Relaxed crystal structures

Nb3MnP4 (P-3m1), relaxed in r2SCAN:
{"group": "P-3m1", "cell": {"a": 3.381, "c": 12.693}, "sites": [["Mn", "1a", 0, 0, 0], ["Nb", "2c", 0, 0, 0.2394], ["Nb", "1b", 0, 0, 0.5], ["P", "2d", "1/3", "2/3", 0.1149], ["P", "2d", "1/3", "2/3", 0.3698]]}
